Relaxed surfaces of ThTcRuP2 (I-4m2)

Miller indices refer to the conventional cell with roughly a = 4.1 Å, c = 10.1 Å. A slab's termination, or an adsorbate's site, needn't be the most stable one. Unless it was free, the lattice is the bulk crystal's, which may come from another functional.

A (001) slab with H added as an adsorbate (HP8Ru4Tc4Th4), relaxed in RPBE with the first 12 atoms held:
21
Lattice="4.1635 4.1635 0 -4.1635 4.1635 0 0 0 24.2041" pbc="T T F"
P -2.082 2.082 6.693
P 2.082 2.082 6.693
Ru 0 2.082 7.796
Tc -2.082 4.163 7.77
Tc 2.082 4.163 7.77
Ru 0 6.245 7.796
P 0 0 8.859
P 0 4.163 8.859
Th -2.082 2.082 10.188
Th 2.082 2.082 10.188
P 0 0 11.516
P 0 4.163 11.516
Ru -2.082 4.164 12.604
Tc 0 2.082 12.711
Tc 0 6.245 12.711
Ru 2.082 4.164 12.767
P -2.082 2.176 13.955
P -2.082 6.151 13.955
Th 0.142 4.164 14.959
Th 4.021 4.164 14.959
H 2.08 4.163 16.319

A (001) slab with N added as an adsorbate (NP8Ru4Tc4Th4), relaxed in RPBE with the first 12 atoms held:
21
Lattice="4.1635 4.1635 0 -4.1635 4.1635 0 0 0 24.2041" pbc="T T F"
P -2.082 2.082 6.693
P 2.082 2.082 6.693
Ru 0 2.082 7.796
Tc -2.082 4.163 7.77
Tc 2.082 4.163 7.77
Ru 0 6.245 7.796
P 0 0 8.859
P 0 4.163 8.859
Th -2.082 2.082 10.188
Th 2.082 2.082 10.188
P 0 0 11.516
P 0 4.163 11.516
Ru 2.082 4.216 12.587
Tc -0.008 2.1 12.718
Tc 0.008 6.263 12.718
Ru -2.082 4.16 12.75
P -2.082 6.216 13.841
P 2.082 6.215 14.018
Th 0.18 4.004 14.966
Th 3.983 4.004 14.966
N 2.082 2.632 15.509

A (001) slab with N added as an adsorbate (NP8Ru4Tc4Th4), relaxed in RPBE with the first 12 atoms held:
21
Lattice="4.1635 4.1635 0 -4.1635 4.1635 0 0 0 24.2041" pbc="T T F"
P -2.082 2.082 6.693
P 2.082 2.082 6.693
Ru 0 2.082 7.796
Tc -2.082 4.163 7.77
Tc 2.082 4.163 7.77
Ru 0 6.245 7.796
P 0 0 8.859
P 0 4.163 8.859
Th -2.082 2.082 10.188
Th 2.082 2.082 10.188
P 0 0 11.516
P 0 4.163 11.516
Ru -2.082 4.163 12.577
Tc 0 2.082 12.658
Ru 2.082 4.163 12.709
Tc 0 6.245 12.658
P -2.082 2.171 13.864
P -2.082 6.156 13.864
Th 0.297 4.163 15.159
Th 3.865 4.163 15.16
N 2.081 4.163 16.313
